Relaxed surfaces of Ba4SrHf5O15 (R-3m)

Miller indices refer to the conventional cell with roughly a = 5.9 Å, c = 36.3 Å. A slab's termination, or an adsorbate's site, needn't be the most stable one. Unless it was free, the lattice is the bulk crystal's, which may come from another functional.

A (01-15) slab (12 Ba, 15 Hf, 45 O and 3 Sr atoms), relaxed in r2SCAN with the first 25 atoms held:
75
Lattice="5.892 0 0 2.946 14.7246 0 0 0 26.2435" pbc="T T F"
O 1.462 1.452 12.066
O 4.43 1.452 12.066
Hf 5.892 2.929 12.077
O 1.473 4.412 12.085
O 4.42 4.412 12.085
Hf 2.946 5.889 12.087
O 4.42 7.365 12.09
O 7.365 7.365 12.09
Hf 5.892 8.848 12.098
O 4.43 10.326 12.109
O 7.354 10.326 12.109
Hf 2.946 11.788 12.094
O 4.419 13.251 12.087
O 7.365 13.251 12.087
Hf 5.892 14.714 12.081
Ba 2.946 2.945 14.172
O 5.892 2.939 14.167
O 2.946 5.891 14.174
Ba 5.892 5.885 14.168
Ba 2.946 8.843 14.178
O 5.892 8.864 14.176
O 2.946 11.777 14.17
Sr 5.892 11.777 14.17
Ba 2.946 14.711 14.163
O 5.892 14.691 14.164
O 1.456 1.451 8.008
O 4.436 1.451 8.008
Hf 5.892 2.947 8.023
O 1.475 4.41 7.961
O 4.417 4.41 7.961
Hf 2.946 5.889 8.014
O 1.473 7.364 7.967
O 4.419 7.364 7.967
Hf 5.892 8.841 8.019
O 4.421 10.314 7.964
O 7.363 10.314 7.964
Hf 2.946 11.778 8.031
O 4.401 13.272 8.007
O 7.383 13.272 8.007
Hf 5.892 14.72 8.036
Sr 5.892 0.004 9.762
Ba 2.946 2.933 9.919
Ba 5.892 5.893 9.907
Ba 2.946 8.834 9.906
Ba 5.892 11.789 9.934
O 5.892 2.94 9.979
O 2.946 5.892 9.978
O 5.892 8.843 9.983
O 2.946 11.781 9.987
O 5.892 14.715 9.986
O 4.423 10.309 16.229
O 7.361 10.309 16.229
O 1.476 1.47 16.253
O 4.416 1.47 16.253
Hf 5.892 2.948 16.315
O 1.472 4.426 16.339
O 4.42 4.426 16.339
Hf 2.946 5.898 16.331
O 1.479 7.386 16.263
O 4.413 7.386 16.263
Hf 5.892 8.85 16.271
Hf 2.946 11.779 16.301
O 4.427 13.234 16.304
O 7.357 13.234 16.304
Hf 5.892 14.709 16.298
Sr 2.946 8.86 17.99
Ba 5.892 0.052 18.227
Ba 2.946 2.878 18.232
Ba 5.892 11.69 18.239
O 2.946 0.08 18.337
O 5.892 2.815 18.346
Ba 5.892 6.017 18.253
O 2.946 6.068 18.345
O 5.892 8.858 18.314
O 2.946 11.595 18.323

A (01-12) slab (12 Ba, 15 Hf, 45 O and 3 Sr atoms), relaxed in r2SCAN:
75
Lattice="5.892 0 0 0 12.4924 0 0 0 30.5295" pbc="T T F"
O 2.77 0.651 7.665
O 2.965 5.266 8.483
Ba 5.802 5.408 8.497
O 4.475 10.275 8.558
Hf 2.954 11.553 8.632
Ba 2.925 2.703 9.158
O 1.285 10.669 9.223
O 5.759 2.903 9.358
Hf 5.814 9.105 9.518
O 1.406 7.69 9.723
O 4.499 7.549 9.756
Hf 2.901 6.252 10.167
O 3.341 12.376 10.389
Sr 5.881 0.13 10.529
O 1.373 4.958 10.88
O 4.366 4.891 10.952
Hf 5.85 3.464 11.267
O 5.628 9.684 11.375
Ba 2.86 9.634 11.453
O 1.49 2.012 11.626
O 4.462 2.002 11.891
Hf 2.925 0.698 12.341
Ba 5.833 6.861 12.296
O 2.949 7.048 12.289
O 1.346 11.798 12.566
O 4.304 11.78 13.047
Ba 2.904 4.209 13.217
O 0.019 4.095 13.334
Hf 5.843 10.427 13.362
O 1.465 9.063 13.724
O 4.381 9.091 13.967
O 2.764 1.382 14.257
Ba 5.85 1.443 14.29
Hf 2.899 7.62 14.267
O 1.424 6.247 14.708
O 4.373 6.247 14.761
Hf 5.86 4.857 15.265
O 0.26 11.103 15.265
Sr 2.923 11.103 15.265
O 1.424 3.466 15.821
O 4.373 3.466 15.769
Ba 5.85 8.27 16.239
Hf 2.899 2.094 16.262
O 2.764 8.331 16.272
O 4.381 0.622 16.562
O 1.465 0.65 16.805
O 0.019 5.618 17.195
Hf 5.843 11.779 17.167
Ba 2.904 5.504 17.312
O 4.304 10.426 17.482
O 1.346 10.408 17.964
O 2.949 2.666 18.24
Ba 5.833 2.852 18.233
Hf 2.925 9.015 18.189
O 4.462 7.711 18.638
O 1.49 7.702 18.904
Ba 2.86 0.079 19.077
O 5.628 0.03 19.155
Hf 5.85 6.249 19.263
O 1.373 4.756 19.65
O 4.366 4.822 19.578
Sr 5.881 9.583 20
O 3.341 9.829 20.141
Hf 2.901 3.462 20.362
O 1.406 2.023 20.806
O 4.499 2.165 20.774
Hf 5.814 0.608 21.012
O 5.759 6.81 21.172
O 1.285 11.537 21.306
Ba 2.925 7.011 21.371
Hf 2.954 10.653 21.897
Ba 5.802 4.305 22.032
O 2.965 4.447 22.046
O 4.475 11.931 21.972
O 2.77 9.063 22.864

A (01-18) slab (16 Ba, 20 Hf, 60 O and 4 Sr atoms), relaxed in r2SCAN:
100
Lattice="5.892 0 0 0 18.156 0 0 0 29.313" pbc="T T F"
O 0.078 1.727 7.887
O 3.124 12.759 8.328
Hf 5.849 3.552 8.405
O 4.243 4.703 8.39
Ba 5.769 12.584 8.39
O 1.538 4.696 8.581
Hf 2.939 6.181 9.049
Ba 2.911 15.292 8.991
O 5.667 15.277 8.98
O 1.467 7.588 9.31
O 4.425 7.568 9.347
Sr 5.736 18.106 9.508
O 3.231 18.027 9.606
Hf 5.885 8.989 9.707
O 1.33 10.58 9.686
O 4.443 10.498 9.852
Hf 2.899 11.897 10.092
Ba 2.907 2.733 10.201
O 5.738 3.084 10.321
O 1.461 13.416 10.563
O 4.403 13.294 10.785
O 2.957 5.619 10.908
Hf 5.832 14.818 10.948
Ba 5.889 5.774 11.045
O 1.34 16.349 11.196
O 4.252 16.063 11.52
Hf 2.903 17.659 11.525
O 0.064 8.668 11.615
Ba 2.941 8.66 11.627
O 1.457 1.034 11.747
O 4.429 0.935 11.94
Hf 5.865 2.368 12.296
O 2.774 11.409 12.26
Ba 5.851 11.509 12.289
O 1.464 3.809 12.666
O 4.393 3.795 12.725
Sr 2.894 14.185 12.834
Hf 2.934 5.251 13.01
O 0.246 14.316 13.002
O 4.389 6.725 13.179
O 1.435 6.679 13.254
Ba 5.853 17.144 13.592
Hf 5.863 8.142 13.738
O 2.796 17.329 13.672
O 4.418 9.586 13.907
O 1.473 9.484 14.108
O 0.03 1.815 14.289
Ba 2.93 1.891 14.288
Hf 2.91 10.996 14.319
O 4.295 12.549 14.499
O 1.349 12.29 14.814
Ba 5.876 4.792 15.025
O 2.976 4.868 15.024
Hf 5.856 13.843 14.994
O 4.419 15.355 15.205
O 1.472 15.253 15.406
O 5.742 7.51 15.641
Hf 2.917 16.697 15.575
Ba 2.907 7.695 15.721
O 4.381 0.005 16.059
O 1.443 18.114 16.134
Hf 5.88 1.432 16.303
O 3.192 10.523 16.311
Sr 5.84 10.655 16.479
O 1.447 2.889 16.588
O 4.41 2.875 16.647
Hf 2.919 4.315 17.017
Ba 2.905 13.33 17.024
O 5.72 13.431 17.053
O 1.483 5.749 17.373
O 4.403 5.65 17.566
O 3.01 16.171 17.698
Ba 5.887 16.179 17.686
Hf 5.849 7.181 17.788
O 1.306 8.776 17.793
O 4.286 8.49 18.117
Ba 2.943 0.91 18.268
O 0.011 1.065 18.405
Hf 2.886 10.021 18.365
O 1.457 11.545 18.528
O 4.407 11.424 18.75
O 2.792 3.6 18.992
Ba 5.853 3.951 19.112
Hf 5.845 12.942 19.221
O 1.497 14.342 19.461
O 4.276 14.26 19.627
Hf 2.939 15.85 19.606
O 0.285 6.812 19.707
Sr 2.79 6.734 19.805
O 1.479 17.272 19.966
O 4.413 17.251 20.003
Hf 5.885 0.502 20.264
Ba 5.857 9.548 20.322
O 2.721 9.563 20.333
O 4.484 1.987 20.732
O 1.297 1.98 20.923
Hf 2.903 3.131 20.908
Ba 2.823 12.256 20.923
O 0.178 12.08 20.985
O 3.024 4.957 21.426

A (11-20) slab (16 Ba, 20 Hf, 60 O and 4 Sr atoms), relaxed in r2SCAN:
100
Lattice="10.2053 0 0 3.4018 12.0203 0 0 0 27.585" pbc="T T F"
Sr 0.496 0.159 7.746
O 2.793 0.086 7.885
O 4.136 9.824 8.068
O 9.278 2.042 8.239
O 5.775 4.685 8.205
O 7.78 7.383 8.168
Ba 6.639 9.573 8.705
O 5.383 0.121 9.074
Ba 6.817 2.587 9.079
O 11.602 9.519 9.119
Hf 6.782 6.049 9.207
O 1.82 2.417 9.332
Hf 3.404 1.046 9.441
O 8.58 4.737 9.357
Ba 3.546 4.838 9.424
Ba 9.991 7.138 9.43
O 4.995 7.326 9.405
Hf 3.401 8.676 9.446
Hf 10.096 3.319 9.483
Hf 10.189 10.845 9.67
O 4.427 2.489 10.603
O 11.102 4.84 10.65
O 2.415 7.179 10.618
O 9.143 9.641 10.738
O 6.21 11.931 10.906
O 6.013 4.884 10.97
O 7.662 7.107 10.968
O 4.045 9.619 11.013
O 11.015 11.905 11.027
O 9.401 2.515 11.099
O 3.399 4.794 12.226
Hf 11.88 5.993 12.2
Ba 1.73 2.426 12.333
Hf 5.149 3.595 12.264
Ba 8.454 4.84 12.326
Ba 5.113 7.162 12.263
O 10.208 7.262 12.289
Hf 8.41 8.379 12.333
Hf 5.091 10.821 12.326
Hf 8.533 1.187 12.404
O 6.788 2.326 12.401
O 6.672 9.48 12.42
Ba 11.878 9.565 12.446
Sr 5.09 0.03 12.507
O 0.098 0.109 12.483
O 4.169 2.309 13.605
O 11.019 4.751 13.679
O 2.612 7.226 13.657
O 9.303 9.774 13.664
O 6.072 11.96 13.737
O 11.175 11.96 13.848
O 5.917 4.751 13.906
O 7.714 7.226 13.928
O 4.201 9.774 13.921
O 9.272 2.309 13.98
Sr 10.192 0.03 15.078
O 5.2 0.109 15.102
Ba 6.775 9.565 15.139
Hf 3.431 1.187 15.181
O 1.686 2.326 15.184
O 11.775 9.48 15.165
Ba 6.833 2.426 15.252
Hf 10.251 3.595 15.322
Ba 3.351 4.84 15.259
Ba 10.216 7.162 15.322
O 5.105 7.262 15.296
Hf 3.307 8.379 15.252
Hf 10.193 10.821 15.259
O 8.502 4.794 15.359
Hf 6.777 5.993 15.385
O 4.298 2.515 16.486
O 11.116 4.884 16.615
O 2.559 7.107 16.617
O 9.147 9.619 16.572
O 5.912 11.905 16.558
O 11.313 11.931 16.679
O 4.04 9.641 16.847
O 6 4.84 16.935
O 9.53 2.489 16.982
O 7.517 7.179 16.967
Hf 5.086 10.845 17.915
Hf 8.507 1.046 18.144
Hf 4.993 3.319 18.102
Hf 8.504 8.676 18.139
O 3.477 4.737 18.228
Ba 8.649 4.838 18.161
Ba 4.888 7.138 18.155
O 10.098 7.326 18.18
O 6.922 2.417 18.253
Hf 11.884 6.049 18.378
O 0.28 0.121 18.511
Ba 1.714 2.587 18.506
O 6.499 9.519 18.466
Ba 11.741 9.573 18.88
O 4.175 2.042 19.346
O 10.878 4.685 19.38
O 2.677 7.383 19.417
O 9.238 9.824 19.517
O 7.895 0.086 19.7
Sr 5.599 0.159 19.839
